Relaxed structures: amorphous SiO2/HfO2 with an oxide layer of 75% Ba and 25% Mo

Each slab has the added oxide between SiO2 below and HfO2 above. Learned potentials melted, quenched and relaxed it. DFT then relaxed only its middle, for up to 12 steps.

A slab (Ba6Hf24Mo2O108Si24), relaxed in r2SCAN:
164
Lattice="10.5 0 0 0 10.5 0 0 0 30" pbc="T T F"
O 0.8 4.905 5.22
O 2.121 7.28 5.204
O 3.674 9.359 5.51
O 4.831 1.484 5.614
O 0.813 2.128 5.566
O 10.127 7.461 5.575
O 3.021 3.514 5.681
Si 0.868 6.426 5.788
O 6.137 9.443 5.845
Si 1.425 3.586 5.969
O 0.05 10.174 5.979
Si 4.831 10.38 6.088
Si 3.241 7.932 6.176
Si 4.372 2.923 6.37
O 5.405 4.219 6.354
O 4.287 6.705 6.361
Si 9.913 8.779 6.529
O 6.742 6.724 6.597
Si 0.687 0.964 6.716
Si 6.857 8.357 6.841
O 8.355 8.876 6.759
Si 5.452 5.758 6.968
O 1.055 6.288 7.407
O 2.126 0.716 7.458
O 1.073 3.748 7.544
O 2.691 8.242 7.694
O 4.603 10.493 7.68
O 10.264 1.556 7.939
O 4.023 2.496 7.913
O 0.096 8.623 7.991
Si 3.498 0.993 8.311
Si 1.317 7.613 8.297
O 6.269 8.581 8.327
O 5.309 5.519 8.574
Si 0.381 2.865 8.698
O 9.661 3.81 9.211
O 7.359 0.095 9.711
Si 6.741 9.09 9.764
O 3.557 0.657 9.906
O 1.176 7.415 9.898
O 1.299 2.556 9.974
Si 4.998 5.39 10.131
O 3.412 5.646 10.414
O 7.784 8.03 10.43
O 7.808 2.62 10.587
Si 8.861 3.86 10.608
O 5.37 9.212 10.575
O 5.323 3.94 10.783
O 8.27 5.34 10.822
Si 7.844 1.035 10.93
O 5.88 6.428 11.004
O 2.885 8.902 11.049
Si 4.034 9.992 10.967
O 9.357 0.556 11.25
Si 7.463 6.69 11.339
Si 1.581 8.051 11.339
Si 0.971 2.826 11.555
O 9.945 3.419 11.778
Si 2.801 5.377 11.903
O 1.926 4.029 12.024
O 0.529 9.11 12.058
O 6.874 0.864 12.239
O 1.114 1.367 12.255
O 1.959 6.737 12.272
Si 10.474 0.175 12.384
Si 5.255 3.831 12.417
O 4.332 10.443 12.494
O 4.692 2.369 12.751
O 4.105 5.014 12.858
O 7.702 7.014 12.875
Si 5.438 0.97 13.078
O 6.593 4.087 13.237
O 9.782 0.242 13.812
Ba 8.316 2.53 14.402
Ba 9.015 8.44 14.498
O 5.902 0.759 14.6
Ba 5.922 6.174 14.621
O 0.605 3.744 14.769
O 0.538 6.785 14.837
O 3.803 2.213 15.447
Mo 0.175 5.225 15.597
O 8.924 5.059 15.818
O 4.486 7.471 16.314
O 7.348 7.732 16.291
Mo 5.101 1.571 16.396
O 6.45 2.687 16.396
Ba 2.126 8.108 16.907
O 1.123 5.261 17.105
O 5.263 10.261 17.063
Ba 1.806 2.521 17.175
O 1.16 0.012 17.348
Hf 5.876 8.312 17.347
O 4.17 1.769 17.977
Ba 8.121 5.523 18.437
O 5.863 6.929 18.853
O 10.333 6.885 18.951
O 10.187 4.087 19.103
O 2.854 6.762 19.122
O 6.549 1.396 19.199
O 2.903 4.213 19.204
O 6.02 4.19 19.159
O 6.432 9.385 19.21
O 2.998 9.509 19.168
O 9.632 9.376 19.257
Hf 0.906 10.487 19.259
Hf 4.753 0.229 19.392
O 9.841 1.387 19.42
Hf 1.145 5.493 19.536
Hf 4.548 5.496 19.601
Hf 8.14 0.264 19.802
O 1.898 1.618 19.83
O 8.077 6.983 20.633
Hf 6.377 2.894 20.671
Hf 9.722 3.002 20.724
Hf 9.861 7.928 20.679
Hf 2.878 8.115 20.744
O 4.575 1.705 20.754
Hf 2.936 2.936 20.795
Hf 6.373 8 20.773
O 8.11 4.163 21.097
O 1.16 6.814 21.093
O 4.608 6.893 21.078
O 1.122 9.392 21.104
O 8.077 1.695 21.17
O 1.108 4.041 21.217
O 4.606 4.225 21.248
O 4.65 9.472 21.152
O 8.025 9.432 21.294
O 2.857 3.02 22.862
O 6.354 3.022 22.864
O 9.856 3.016 22.866
O 2.856 8.268 22.878
O 6.355 8.269 22.878
O 9.855 8.265 22.876
O 2.857 0.294 23.065
O 6.359 0.294 23.067
O 9.857 0.289 23.07
O 2.856 5.546 23.063
O 6.362 5.546 23.067
O 9.859 5.544 23.063
Hf 1.107 4.431 23.348
Hf 4.607 4.434 23.348
Hf 8.109 4.432 23.351
Hf 1.108 9.68 23.361
Hf 4.607 9.681 23.361
Hf 8.106 9.679 23.363
Hf 2.858 1.77 24.447
Hf 6.358 1.77 24.448
Hf 9.858 1.765 24.45
Hf 2.858 7.013 24.457
Hf 6.359 7.015 24.459
Hf 9.859 7.012 24.457
O 1.11 3.06 24.819
O 4.604 3.062 24.819
O 8.103 3.059 24.82
O 1.108 8.307 24.833
O 4.606 8.307 24.833
O 8.103 8.306 24.834
O 1.108 0.622 24.88
O 4.608 0.623 24.878
O 8.108 0.621 24.883
O 1.107 5.866 24.879
O 4.607 5.867 24.877
O 8.113 5.866 24.881

A slab (Ba6Hf24Mo2O108Si24), relaxed in r2SCAN:
164
Lattice="10.5 0 0 0 10.5 0 0 0 30" pbc="T T F"
O 8.537 1.519 5.237
O 7.318 6.586 5.339
O 7.627 9.33 5.273
O 8.149 4.062 5.512
O 9.685 7.836 5.469
O 0.241 3.421 5.579
O 1.026 5.926 5.743
Si 9.214 2.897 5.896
O 5.529 4.662 5.884
Si 8.112 7.9 5.903
Si 7.677 0.293 5.967
O 2.837 4.144 6.131
Si 7.079 5.138 6.073
Si 0.442 7.311 6.322
O 6.146 0.677 6.401
Si 1.261 4.443 6.381
O 1.574 8.473 6.587
Si 4.309 4.074 6.809
O 4.557 2.524 7.122
O 8.451 0.153 7.385
O 9.367 2.627 7.494
O 7.882 7.853 7.524
Si 5.653 1.527 7.72
O 7.405 5.312 7.665
O 10.353 6.924 7.772
O 3.285 7.091 7.885
O 0.984 4.418 8
Si 2.449 8.462 7.971
O 4.376 4.827 8.244
Si 8.473 1.536 8.254
O 7.002 2.208 8.323
O 3.362 9.729 8.319
Si 7.291 6.694 8.513
O 5.745 7.101 8.661
Si 4.351 6.326 8.82
Ba 1.383 2.178 8.903
O 5.141 0.796 9.018
Si 0.337 7.1 9.338
O 1.583 8.146 9.292
O 9.15 1.113 9.649
Si 3.952 10.436 9.676
O 7.792 6.905 10.021
O 0.449 5.736 10.207
O 9.955 8.103 10.272
O 3.909 6.282 10.396
O 2.93 0.821 10.482
O 2.332 3.701 10.633
O 4.735 9.37 10.602
Si 8.549 7.97 11.004
Si 8.746 0.648 11.173
Si 1.228 4.685 11.197
O 8.214 9.585 11.267
O 7.692 1.752 11.696
Si 3.374 6.482 11.915
O 10.15 0.921 11.978
O 0.14 3.693 11.966
O 1.991 5.711 12.245
O 3.139 8.082 12.21
Si 4.445 9.129 12.168
O 8.604 7.1 12.37
Ba 3.807 2.491 12.498
O 7.791 4.382 12.553
O 5.731 8.276 12.691
Si 0.006 2.324 12.886
Si 7.642 2.775 13.028
O 4.475 6.013 13.018
O 4.04 10.371 13.079
Si 8.131 5.804 13.248
Ba 1.434 9.71 13.617
O 1.319 1.886 13.673
O 9.12 2.51 13.748
O 6.306 2.411 13.776
Si 5.439 7.103 13.825
O 6.832 6.282 14.075
O 9.309 5.689 14.378
O 1.285 4.411 15.071
O 5.004 7.789 15.165
Ba 5.52 0.116 15.329
Mo 0.176 5.58 15.636
O 0.998 7.143 15.816
O 1.803 10.011 16.057
O 4.143 2.141 16.348
O 7.547 9.599 16.322
Ba 1.377 2.132 16.636
O 5.868 4.353 16.796
Ba 6.907 6.808 16.793
O 9.953 4.929 17.091
O 9.572 0.73 17.331
O 3.198 4.588 17.333
O 9.671 8.421 17.298
Si 8.76 9.811 17.309
Hf 1.448 8.661 17.362
Mo 4.511 3.503 17.464
O 3.038 7.656 17.832
O 2.909 2.433 18.83
O 5.458 2.69 18.99
O 8.267 2.994 19.038
O 8.302 6.362 19.028
O 5.595 6.755 18.974
O 0.515 9.507 19.043
O 8.333 9.816 18.954
O 2.978 10.001 19.039
O 0.282 2.922 19.079
O 5.522 9.918 19.071
O 0.385 6.428 19.172
Hf 4.265 8.236 19.297
Hf 9.408 1.333 19.359
Hf 9.494 4.662 19.414
Hf 9.524 8.004 19.521
Hf 4.173 1.06 19.579
Hf 1.747 2.923 20.54
O 2.725 4.651 20.526
Hf 6.792 3.015 20.599
Hf 6.751 6.353 20.592
Hf 6.867 9.866 20.637
O 7.95 1.14 20.735
Hf 1.665 6.262 20.727
O 2.772 7.979 20.665
Hf 1.653 9.855 20.678
O 8.055 4.672 20.841
O 7.984 8.14 20.84
O 0.224 1.014 20.932
O 2.785 1.132 21.034
O 5.496 1.137 21.113
O 0.217 4.612 21.082
O 5.59 4.645 21.084
O 5.46 8.196 21.107
O 0.233 8.16 21.161
O 6.637 2.878 22.74
O 6.635 6.382 22.742
O 6.634 9.889 22.738
O 1.389 2.873 22.76
O 1.388 6.377 22.763
O 1.389 9.88 22.762
O 4.108 2.88 22.944
O 9.362 2.875 22.948
O 4.105 6.381 22.94
O 4.105 9.881 22.942
O 9.361 9.877 22.946
O 9.362 6.378 22.95
Hf 5.225 1.131 23.223
Hf 10.48 1.126 23.242
Hf 5.223 4.631 23.223
Hf 10.477 4.626 23.245
Hf 5.222 8.133 23.221
Hf 10.478 8.129 23.245
Hf 2.644 2.877 24.342
Hf 7.885 2.876 24.329
Hf 2.644 6.379 24.343
Hf 7.885 6.379 24.329
Hf 2.644 9.879 24.343
Hf 7.885 9.88 24.327
O 1.349 1.13 24.72
O 6.593 1.135 24.699
O 1.347 4.628 24.719
O 6.592 4.633 24.696
O 1.348 8.13 24.72
O 6.592 8.138 24.692
O 3.793 1.128 24.76
O 9.035 1.125 24.761
O 3.791 4.63 24.758
O 9.031 4.626 24.76
O 3.792 8.129 24.759
O 9.032 8.129 24.762

A slab (Ba6Hf24Mo2O108Si24), relaxed in r2SCAN:
164
Lattice="10.5 0 0 0 10.5 0 0 0 30" pbc="T T F"
O 0.289 7.352 5.498
O 8.168 8.371 5.497
O 5.524 9.154 5.628
O 7.539 0.433 5.657
O 8.546 5.795 5.706
O 2.95 8.216 5.703
O 7.878 3.098 6.032
Si 9.219 7.242 6.031
Si 7.068 9.426 6.098
O 3.415 0.221 6.359
O 9.895 1.526 6.426
O 10.325 4.081 6.403
Si 1.636 7.568 6.425
Si 4.06 9.236 6.358
Si 8.265 1.59 6.534
Si 8.732 4.411 6.525
O 1.94 2.366 6.552
Si 0.412 2.685 6.968
O 2.099 6.208 7.198
Si 2.875 1.327 7.403
O 9.375 7.399 7.649
O 1.203 8.597 7.615
O 7.112 9.356 7.73
O 4.313 8.902 7.909
O 4.19 2.051 8.049
O 7.849 1.303 8.113
O 8.316 4.594 8.069
Si 10.303 8.498 8.412
O 9.588 9.929 8.362
O 1.874 0.763 8.593
O 0.317 2.795 8.597
O 5.764 4.244 8.598
O 3.12 4.274 8.623
Si 2.657 5.803 8.672
Si 8.041 10.284 8.698
Si 4.426 3.384 8.951
O 3.954 6.67 9.128
Si 7.227 4.419 9.233
Si 4.224 8.298 9.394
Si 0.874 1.546 9.635
O 1.567 5.951 9.903
O 0.073 8.117 9.959
O 7.208 5.771 10.12
O 5.648 8.283 10.149
O 3.288 9.404 10.144
O 7.525 10.15 10.212
O 7.358 3.2 10.319
O 10.131 0.978 10.398
O 4.69 2.902 10.491
O 2.112 1.443 10.84
Si 0.491 6.782 10.793
O 9.663 5.889 10.997
Si 6.777 8.951 11.027
Si 2.849 0.038 11.262
Si 6.116 2.851 11.311
Si 8.141 6.327 11.293
O 8.026 7.944 11.294
O 6.408 1.523 12.146
O 4.121 0.385 12.187
O 1.825 9.66 12.192
O 0.914 7.259 12.292
O 3.492 7.378 12.255
Ba 9.649 10.134 12.34
O 5.886 4.041 12.384
O 6.366 9.504 12.476
O 7.689 5.91 12.775
Si 2.261 8.175 12.827
Ba 3.161 4.97 12.941
Si 5.551 0.364 12.95
O 0.464 4.283 13.299
Si 6.767 4.788 13.536
O 9.791 1.709 13.764
O 2.245 2.28 13.955
Mo 0.588 2.797 14.213
O 5.483 5.513 14.274
O 2.232 8.413 14.411
O 5.523 0.495 14.522
O 7.721 4.003 14.486
Ba 9.619 5.954 15.255
O 1.946 5.779 15.396
O 8.768 9.71 15.413
O 0.725 0.356 15.806
Si 5.608 6.17 15.76
O 4.54 7.369 15.886
O 0.42 3.309 15.957
O 7.084 6.834 15.952
Ba 3.399 1.08 16.219
Hf 2.548 7.606 16.248
Ba 7.755 2.308 16.343
O 0.395 8.083 16.418
Mo 10.144 9.715 16.518
Ba 6.361 9.35 16.6
O 3.537 3.542 16.933
O 5.644 5.024 16.916
Hf 1.844 4.542 16.955
O 8.513 4.562 17.296
O 2.646 9.157 17.504
O 5.837 1.22 17.688
O 0.306 5.374 17.89
Hf 7.395 6.005 17.915
O 2.918 6.206 17.861
O 8.615 7.559 18.074
O 9.54 10.443 18.072
O 2.134 1.067 18.531
Hf 4.339 4.524 18.639
O 8.534 2.569 18.852
O 5.712 6.272 19.029
O 5.553 9.441 19.043
O 2.28 4.114 19.072
Hf 9.714 4.232 19.11
Hf 2.191 9.605 19.434
Hf 5.601 0.896 19.59
O 4.472 2.771 19.623
O 0.769 8.029 19.586
O 8.268 5.509 19.798
Hf 2.086 6.379 19.82
Hf 9.343 1.126 19.884
Hf 2.344 2.254 20.014
O 0.284 2.701 20.038
Hf 9.253 7.378 19.99
O 3.401 8.063 20.048
Hf 5.512 7.845 20.208
O 0.539 0.06 20.441
O 3.702 0.321 20.418
O 7.457 0.492 20.39
O 3.825 5.459 20.46
O 0.284 5.573 20.462
O 7.495 8.1 20.495
O 5.655 1.467 22.05
O 9.158 1.464 22.05
O 2.151 6.718 22.046
O 5.657 6.715 22.047
O 9.16 6.715 22.047
O 2.158 1.47 22.051
O 2.156 4.191 22.241
O 5.658 4.19 22.241
O 9.157 4.187 22.237
O 2.158 9.444 22.242
O 5.657 9.44 22.239
O 9.157 9.439 22.238
Hf 0.408 0.06 22.533
Hf 3.908 0.06 22.534
Hf 7.408 0.057 22.532
Hf 0.406 5.309 22.529
Hf 3.907 5.307 22.529
Hf 7.409 5.306 22.53
Hf 2.157 2.724 23.634
Hf 5.657 2.722 23.633
Hf 9.157 2.723 23.632
Hf 2.156 7.972 23.63
Hf 5.657 7.972 23.629
Hf 9.157 7.971 23.63
O 0.407 1.432 24.005
O 3.908 1.433 24.006
O 7.407 1.431 24.001
O 0.407 6.681 24.003
O 3.903 6.682 23.997
O 7.409 6.681 24
O 0.405 3.874 24.059
O 3.906 3.874 24.059
O 7.409 3.873 24.06
O 0.406 9.123 24.059
O 3.908 9.122 24.059
O 7.406 9.122 24.058

A slab (Ba6Hf24Mo2O108Si24), relaxed in r2SCAN:
164
Lattice="10.5 0 0 0 10.5 0 0 0 30" pbc="T T F"
O 8.62 4.161 5.346
O 5.714 4.137 5.538
O 0.747 5.16 5.504
O 2.702 7.331 5.631
O 5.277 7.773 5.817
O 3.892 2.138 5.966
Si 7.195 4.681 6.016
O 7.341 6.293 5.955
O 3.81 9.864 6.143
Si 10.064 4.243 6.165
Si 2.022 5.938 6.221
O 3.202 4.806 6.254
Si 4.367 3.67 6.388
Si 3.845 8.242 6.385
O 0.061 2.708 6.514
O 7.486 8.92 6.604
Si 6.628 7.547 6.671
O 9.301 0.423 6.784
Si 3.911 0.792 6.924
Si 8.727 9.537 7.435
O 9.757 8.275 7.517
Si 9.943 1.676 7.639
O 7.202 4.192 7.554
O 9.688 4.899 7.617
O 1.394 6.51 7.603
O 2.667 0.768 7.934
O 5.21 1.019 7.92
O 4.679 3.568 7.978
O 3.847 7.892 7.989
O 6.277 7.185 8.238
Si 0.535 7.675 8.324
Si 8.517 4.153 8.474
O 8.979 2.593 8.59
O 1.433 8.998 8.567
O 0.371 0.977 8.77
Si 5.148 2.332 8.906
O 8.257 10.079 8.885
Si 1.675 0.043 8.971
Si 4.896 7.31 9.096
O 6.588 2.485 9.654
O 10.382 6.998 9.658
O 8.541 4.911 9.856
O 4.828 5.987 10.029
O 4.155 2.222 10.155
O 4.409 8.448 10.274
O 2.582 10.466 10.315
Si 8.837 10.195 10.389
Si 9.552 5.949 10.622
O 10.391 9.794 10.65
O 8.594 1.216 10.919
Si 7.189 2.018 11.069
O 1.748 2.487 11.223
Si 3.333 9.304 11.155
Si 3.279 2.779 11.409
O 8.381 6.739 11.44
O 7.991 9.295 11.413
O 0.074 5.207 11.575
Si 4.605 5.634 11.632
O 3.594 4.364 11.692
O 6.228 1.072 11.953
O 7.656 3.264 11.959
O 1.969 8.71 11.956
Si 0.487 9.465 12.166
O 6.021 5.254 12.35
Si 8.418 8.028 12.376
O 4.222 9.948 12.363
O 3.906 6.762 12.52
Ba 10.416 2.81 12.665
O 10.048 8.216 12.725
O 3.929 2.073 12.791
Si 4.94 0.81 12.934
O 0.254 0.202 13.114
Si 7.079 4.291 13.085
Ba 1.448 6.283 13.286
O 7.491 8.217 13.631
O 8.402 4.907 13.791
Ba 8.238 0.253 14.252
O 6.487 3.463 14.345
Ba 5.065 8.149 14.309
O 5.421 0.543 14.428
O 1.62 3.408 15.389
Ba 4.248 2.988 15.642
O 9.108 2.519 15.717
Hf 8.024 4.357 15.729
O 0.752 7.234 15.74
O 2.851 8.906 15.78
O 8.012 6.472 15.903
O 9.16 9.008 15.938
O 6.506 8.664 16.331
Hf 0.333 3.013 16.701
O 6.28 4.529 16.735
O 9.761 4.762 16.825
Mo 1.923 7.866 16.813
Mo 8.045 8.027 16.752
O 3.084 6.49 17.123
Ba 6.176 0.269 17.852
O 1.103 1.575 18.062
O 4.021 1.663 18.197
O 1.343 9.104 18.171
O 8.141 9.132 18.334
O 7.97 6.638 18.446
O 4.113 9.443 18.444
O 0.965 4.08 18.549
O 4.307 4.329 18.544
O 0.845 6.642 18.489
O 8.014 4.017 18.631
Hf 6.242 5.187 18.622
Hf 2.594 0.318 18.768
Hf 9.672 5.394 18.844
Hf 2.58 5.429 18.909
O 5.503 6.893 19.276
O 9.561 1.697 19.921
O 6.19 1.79 19.88
Hf 4.363 2.789 19.955
Hf 4.416 8.311 20.042
Hf 0.8 2.653 20.055
O 2.773 6.975 20.118
Hf 0.847 8.13 20.05
Hf 8.057 8.177 20.07
Hf 7.924 2.742 20.161
O 2.601 1.629 20.319
O 9.663 6.879 20.294
O 2.652 4.175 20.526
O 9.757 4.191 20.533
O 6.144 4.265 20.484
O 6.231 9.233 20.508
O 9.733 9.368 20.533
O 2.526 9.504 20.506
O 0.915 3.011 22.172
O 4.413 3.017 22.169
O 7.922 3.011 22.171
O 0.918 8.261 22.179
O 4.417 8.265 22.177
O 7.926 8.26 22.18
O 0.914 0.289 22.374
O 4.415 0.291 22.369
O 7.918 0.287 22.373
O 0.916 5.539 22.372
O 4.418 5.543 22.364
O 7.918 5.54 22.369
Hf 2.667 4.429 22.653
Hf 6.167 4.43 22.652
Hf 9.668 4.426 22.657
Hf 2.664 9.677 22.662
Hf 6.165 9.678 22.661
Hf 9.667 9.675 22.665
Hf 0.915 1.766 23.759
Hf 4.414 1.766 23.753
Hf 7.916 1.764 23.757
Hf 0.918 7.012 23.764
Hf 4.419 7.013 23.759
Hf 7.92 7.011 23.762
O 2.664 3.061 24.128
O 6.164 3.06 24.123
O 9.665 3.06 24.133
O 2.666 8.309 24.135
O 6.169 8.309 24.133
O 9.671 8.307 24.142
O 2.666 0.621 24.184
O 6.163 0.62 24.182
O 9.664 0.618 24.187
O 2.671 5.866 24.181
O 6.168 5.867 24.18
O 9.667 5.865 24.185

A slab (Ba6Hf24Mo2O108Si24), relaxed in r2SCAN:
164
Lattice="10.5 0 0 0 10.5 0 0 0 30" pbc="T T F"
O 6.755 5.609 5.378
O 3.919 6.022 5.368
O 9.316 6.219 5.385
O 10.026 8.776 5.384
O 8.464 3.611 5.552
O 1.366 6.71 5.551
O 8.96 0.891 5.767
Si 8.218 5.173 5.951
Si 10.4 7.28 5.952
O 2.693 2.35 6.065
O 5.055 3.831 6.119
Si 5.292 5.45 6.051
O 0.951 0.298 6.232
Si 9.948 10.167 6.234
Si 2.692 6.386 6.402
Si 8.991 2.382 6.471
Si 4.161 2.634 6.737
O 0.071 2.704 6.744
O 4.995 1.237 6.759
Si 1.38 1.749 6.83
O 3.12 7.67 7.296
O 5.401 6.365 7.418
O 5.299 9.043 7.37
O 2.547 5.173 7.495
O 8.339 5.241 7.57
O 10.437 7.407 7.583
O 9.418 9.768 7.733
O 8.08 2.36 7.825
Si 5.199 0.071 7.885
Si 4.609 7.704 7.953
O 3.86 3.095 8.259
O 1.715 1.569 8.394
O 6.625 0.3 8.593
Si 9.597 8.398 8.583
Si 3.162 4.442 8.823
O 3.906 0.121 8.864
O 8.208 7.57 8.852
Si 8.342 5.941 9.011
Si 7.477 1.586 9.082
Si 2.783 1.134 9.587
O 4.398 5.117 9.585
O 4.428 7.648 9.634
O 6.338 2.481 9.774
O 7.088 5.28 9.807
O 1.939 4.363 9.898
O 9.616 5.697 9.971
O 10.39 8.671 9.968
O 8.721 1.304 10.062
O 3.746 2.242 10.457
Si 4.358 6.321 10.632
O 1.999 0.327 10.669
Si 5.278 2.395 10.992
Si 6.702 5.072 11.372
Si 1.89 4.788 11.472
Si 9.072 1.21 11.645
Si 9.533 5.922 11.588
O 3.01 6.05 11.551
O 5.645 6.34 11.63
Si 10.239 8.844 11.597
O 5.74 3.801 11.769
Ba 3.538 9.468 11.895
O 9.304 10.125 11.925
O 5.394 1.091 11.95
O 0.474 5.343 12.042
O 9.388 7.479 12.031
O 10.346 2.132 12.059
O 8.145 5.208 12.141
O 2.167 3.462 12.384
O 7.777 1.723 12.455
O 1.045 8.934 12.521
Si 1.107 2.378 13.06
O 1.713 0.924 13.498
Mo 6.506 0.725 13.591
O 5.604 9.678 13.717
O 7.977 0.106 14.342
O 0.633 3.144 14.404
Mo 1.206 9.772 14.516
O 5.705 1.783 14.742
O 2.68 8.829 14.721
O 10.253 8.893 14.919
Ba 7.621 8.003 14.953
O 7.154 5.357 15.208
O 10.36 5.453 15.706
Si 0.512 3.962 15.808
Ba 5.161 4.1 15.82
O 1.291 0.225 16.015
Ba 4.159 0.047 16.382
Ba 9.022 0.892 16.561
Hf 8.427 4.934 16.62
O 9.838 3.245 16.663
O 1.922 3.865 16.669
O 6.672 10.053 16.841
O 7.172 3.257 17.019
O 7.968 6.901 17.229
Ba 1.527 6.906 17.484
O 2.975 9.038 18.289
O 2.758 1.4 18.485
O 0.236 1.477 18.642
O 5.418 1.548 18.587
Hf 1.45 3.163 18.623
O 5.559 5.034 18.62
O 5.505 8.332 18.64
O 0.231 8.777 18.556
O 0.4 4.892 18.683
O 8.108 4.897 18.706
Hf 6.595 10.179 18.771
Hf 6.874 3.18 19.02
Hf 6.979 6.84 18.975
Hf 1.557 10.287 19.015
O 7.973 1.213 19.055
O 7.961 8.864 19.356
O 3.146 6.662 19.72
O 3.052 3.529 19.79
Hf 4.063 8.459 20.048
Hf 4.11 1.531 20.113
Hf 9.586 5.013 20.192
Hf 4.295 5.123 20.196
Hf 9.685 8.328 20.22
Hf 9.527 1.636 20.275
O 8.38 6.681 20.394
O 8.336 3.272 20.48
O 2.87 10.257 20.529
O 0.388 3.177 20.617
O 5.488 3.201 20.645
O 5.429 10.281 20.555
O 0.335 6.721 20.696
O 5.562 6.762 20.698
O 0.064 10.267 20.665
O 4.358 1.491 22.318
O 9.609 1.496 22.316
O 4.362 4.991 22.319
O 9.612 4.997 22.317
O 4.364 8.496 22.321
O 9.615 8.489 22.319
O 1.633 1.49 22.512
O 6.883 1.492 22.515
O 1.637 4.991 22.514
O 6.887 4.992 22.513
O 1.642 8.49 22.512
O 6.889 8.489 22.514
Hf 0.519 3.241 22.799
Hf 5.769 3.242 22.802
Hf 0.521 6.742 22.803
Hf 5.773 6.741 22.803
Hf 0.522 10.239 22.799
Hf 5.77 10.24 22.803
Hf 3.104 1.489 23.901
Hf 8.354 1.491 23.9
Hf 3.105 4.989 23.902
Hf 8.356 4.992 23.902
Hf 3.108 8.49 23.904
Hf 8.358 8.49 23.903
O 1.955 3.239 24.328
O 4.396 3.24 24.271
O 7.206 3.243 24.33
O 9.646 3.244 24.268
O 1.958 6.741 24.332
O 4.399 6.739 24.272
O 7.209 6.741 24.331
O 9.65 6.741 24.274
O 1.957 10.239 24.328
O 4.399 10.242 24.276
O 7.208 10.24 24.329
O 9.648 10.243 24.267

A slab (Ba6Hf24Mo2O108Si24), relaxed in r2SCAN:
164
Lattice="10.5 0 0 0 10.5 0 0 0 30" pbc="T T F"
O 10.09 9.16 5.211
O 9.346 1.275 5.295
O 10.116 6.56 5.28
O 9.196 4.045 5.427
O 2.081 8.043 5.52
Si 0.441 7.893 5.792
O 7.469 5.895 5.961
Si 9.2 10.285 5.987
Si 9.087 5.543 6.072
O 4.703 9.292 6.111
O 7.614 9.796 6.083
Si 9.341 2.633 6.216
O 5.853 1.203 6.277
O 4.55 5.86 6.268
Si 3.198 8.731 6.593
Si 6.062 10.117 6.622
O 5.995 3.833 6.738
Si 6.083 5.442 6.734
O 0.166 2.857 7.118
Si 6.465 2.39 7.22
O 8.076 2.392 7.196
O 2.293 9.936 7.187
O 0.282 7.858 7.434
O 10.027 10.475 7.392
O 1.754 5.787 7.535
Si 3.392 6.002 7.469
O 9.614 5.577 7.649
O 3.493 7.612 7.745
Si 1.002 10.329 8.086
O 6.267 6.156 8.177
Si 0.398 6.431 8.244
O 6.15 9.936 8.239
O 3.85 4.76 8.438
O 1.461 1.271 8.668
O 6.029 2.026 8.738
Si 0.568 2.601 8.66
O 1.509 3.758 9.268
Si 6.23 0.58 9.45
O 9.73 2.337 9.546
O 0.903 9.454 9.469
Si 3.093 3.948 9.61
Si 6.136 6.786 9.615
O 3.839 2.548 9.803
O 0.409 6.438 9.815
O 7.734 0.507 10.031
O 4.873 7.405 10.187
O 7.496 6.755 10.427
O 5.06 0.501 10.623
Si 8.974 1.4 10.647
O 3.225 4.738 11.005
Si 0.686 9.701 11.082
Si 4.413 1.968 11.217
O 10.01 0.329 11.273
Si 0.235 6.669 11.404
O 8.332 2.386 11.735
O 0.105 8.253 11.662
O 5.721 2.65 11.846
Si 7.813 6.167 11.944
O 7.095 4.75 12.008
O 9.4 5.986 12.004
O 1.957 10.021 11.969
O 3.168 2.334 12.221
O 0.613 3.25 12.184
O 1.397 5.966 12.267
Ba 4.155 8.683 12.307
Mo 2.093 4.041 12.43
Si 7.118 3.179 12.457
O 7.294 7.215 13.037
O 4.443 0.335 13.817
O 7.298 3.073 14.031
O 2.287 4.171 14.118
O 3.613 7.055 14.239
Ba 1.89 0.95 14.284
O 6.235 9.066 14.432
Si 7.124 7.703 14.607
Ba 0.97 6.883 14.762
Si 5.396 10.374 14.992
O 6.093 6.618 15.31
O 9.424 1.034 15.367
Si 4.451 6.484 15.46
O 8.447 7.837 15.473
O 6.488 0.876 15.71
Hf 8.081 2.289 15.693
O 1.72 9.187 15.963
O 9.486 3.795 16.135
O 4.027 5.042 16.064
O 4.566 10.038 16.365
O 1.37 2.325 16.589
O 1.208 5.239 16.681
O 4.095 7.314 16.877
Ba 9.762 9.681 16.976
Mo 0.414 3.597 17.235
Hf 2.958 9.003 17.481
O 7.453 2.234 17.708
Hf 3.017 5.515 17.74
Hf 5.878 0.633 17.794
O 4.545 2.107 17.995
Ba 6.65 7.263 18.056
O 2.193 7.274 18.434
O 7.486 9.856 18.406
O 10.006 2.824 18.57
O 1.769 4.179 18.821
O 4.631 9.602 18.778
O 1.55 9.628 18.858
O 4.536 4.922 19.003
O 8.3 4.782 19.311
Hf 7.99 2.741 19.568
O 8.558 7.737 19.63
Hf 4.645 2.768 19.838
O 6.112 1.252 19.853
O 8.887 1.083 20.176
Hf 1.507 8.11 20.282
Hf 8.309 9.656 20.345
Ba 0.983 1.195 20.519
O 0.179 6.46 20.529
O 3.583 1.307 20.623
Hf 1.377 4.872 20.703
Hf 8.548 6.057 20.702
O 6.49 6.467 20.716
Hf 4.751 10.212 20.687
O 2.865 6.473 20.788
O 6.311 3.622 20.869
Hf 4.72 5.668 20.873
O 10.283 9.139 21.077
O 10.27 3.768 21.185
O 3.282 3.91 21.157
O 3.126 9.052 21.166
O 6.556 9.244 21.178
O 1.39 5.07 22.798
O 4.906 5.066 22.8
O 8.395 5.072 22.801
O 1.396 10.322 22.801
O 4.907 10.317 22.806
O 8.407 10.321 22.803
O 1.396 2.546 22.992
O 4.899 2.54 22.99
O 8.396 2.545 22.994
O 1.401 7.796 22.988
O 4.904 7.793 22.993
O 8.402 7.794 22.998
Hf 3.147 3.659 23.279
Hf 6.648 3.663 23.284
Hf 10.145 3.664 23.282
Hf 3.152 8.912 23.285
Hf 6.655 8.912 23.287
Hf 10.152 8.916 23.285
Hf 1.397 1.079 24.383
Hf 4.9 1.079 24.385
Hf 8.399 1.079 24.384
Hf 1.398 6.329 24.378
Hf 4.901 6.326 24.382
Hf 8.401 6.326 24.386
O 3.148 5.037 24.744
O 3.148 2.228 24.81
O 6.645 2.23 24.813
O 10.147 2.23 24.811
O 6.65 5.037 24.758
O 10.146 5.038 24.754
O 3.149 7.476 24.81
O 6.649 7.478 24.815
O 10.155 7.479 24.811
O 3.149 10.287 24.752
O 6.656 10.288 24.756
O 10.152 10.288 24.759
